Relaxed crystal structures

Ca5(AsO4)3(OH) (P63), relaxed in r2SCAN:
{"group": "P6_3", "cell": {"a": 9.796, "c": 6.91}, "sites": [["Ca", "2b", "1/3", "2/3", 0], ["Ca", "2b", "1/3", "2/3", 0.4947], ["Ca", "6c", 0.0079, 0.2515, 0.7476], ["H", "2a", 0, 0, 0.076], ["As", "6c", 0.029, 0.6278, 0.7465], ["O", "2a", 0, 0, 0.2161], ["O", "6c", 0.0882, 0.7507, 0.9389], ["O", "6c", 0.0929, 0.7473, 0.5513], ["O", "6c", 0.133, 0.5317, 0.7502], ["O", "6c", 0.1657, 0.4979, 0.2456]]}

SrCaBe4N4 (P-3m1), relaxed in r2SCAN:
{"group": "P-3m1", "cell": {"a": 3.129, "c": 11.363}, "sites": [["Ca", "1a", 0, 0, 0], ["Sr", "1b", 0, 0, 0.5], ["Be", "2d", "1/3", "2/3", 0.2956], ["Be", "2d", "1/3", "2/3", 0.8119], ["N", "2d", "1/3", "2/3", 0.1441], ["N", "2d", "1/3", "2/3", 0.6608]]}
